Relaxed crystal structures

Li2B2Se5 (C2/c), relaxed in r2SCAN:
{"group": "C2/c", "cell": {"a": 10.71, "b": 5.333, "c": 12.472, "beta": 109.99}, "sites": [["Li", "8f", 0.1237, 0.0207, 0.4323], ["B", "8f", 0.141, 0.4475, 0.7077], ["Se", "4e", 0, 0.7543, 0.25], ["Se", "8f", 0.0655, 0.3384, 0.061], ["Se", "8f", 0.245, 0.3195, 0.3391]]}

Rb3BS3 (P21/c), relaxed in r2SCAN:
{"group": "P2_1/c", "cell": {"a": 10.393, "b": 6.402, "c": 13.128, "beta": 104.42}, "sites": [["Rb", "4e", 0.0298, 0.2169, 0.3589], ["Rb", "4e", 0.2498, 0.642, 0.4927], ["Rb", "4e", 0.4043, 0.0645, 0.3037], ["B", "4e", 0.2334, 0.1159, 0.6283], ["S", "4e", 0.0886, 0.2151, 0.1215], ["S", "4e", 0.2846, 0.5763, 0.2349], ["S", "4e", 0.3316, 0.145, 0.5311]]}

LiBH4 (P63mc), relaxed in r2SCAN:
{"group": "P6_3mc", "cell": {"a": 4.186, "c": 7.231}, "sites": [["Li", "2b", "1/3", "2/3", 0], ["B", "2b", "1/3", "2/3", 0.4281], ["H", "2b", "1/3", "2/3", 0.2606], ["H", "6c", 0.1757, 0.8243, 0.4852]]}

RbBS2 (R-3c), relaxed in r2SCAN:
{"group": "R-3c", "cell": {"a": 15.986, "c": 8.972}, "sites": [["Rb", "18e", 0.4475, 0, 0.25], ["B", "18e", 0.1128, 0, 0.25], ["S", "18e", 0.2236, 0, 0.25], ["S", "18e", 0.8833, 0, 0.25]]}

Na2B2Se7 (C2/c), relaxed in r2SCAN:
{"group": "C2/c", "cell": {"a": 14.981, "b": 6.766, "c": 11.95, "beta": 119.25}, "sites": [["Na", "8f", 0.1081, 0.2193, 0.0402], ["B", "8f", 0.1175, 0.2824, 0.3501], ["Se", "4e", 0, 0.4795, 0.25], ["Se", "8f", 0.0868, 0.003, 0.2753], ["Se", "8f", 0.1227, 0.3172, 0.5224], ["Se", "8f", 0.2378, 0.3886, 0.3323]]}

Li3BN2 (P42/mnm), relaxed in r2SCAN:
{"group": "P4_2/mnm", "cell": {"a": 4.631, "c": 5.183}, "sites": [["Li", "2a", 0, 0, 0], ["Li", "4d", 0, 0.5, 0.25], ["B", "2b", 0, 0, 0.5], ["N", "4f", 0.2956, 0.2956, 0]]}

RbNa2BO3 (Pmmn), relaxed in r2SCAN:
{"group": "Pmmn", "origin": 2, "cell": {"a": 5.668, "b": 6.084, "c": 5.526}, "sites": [["Rb", "2a", 0.25, 0.25, 0.1104], ["Na", "4e", 0.25, 0.5187, 0.6343], ["B", "2b", 0.25, 0.75, 0.2133], ["O", "2b", 0.25, 0.75, 0.9639], ["O", "4f", 0.5398, 0.25, 0.655]]}
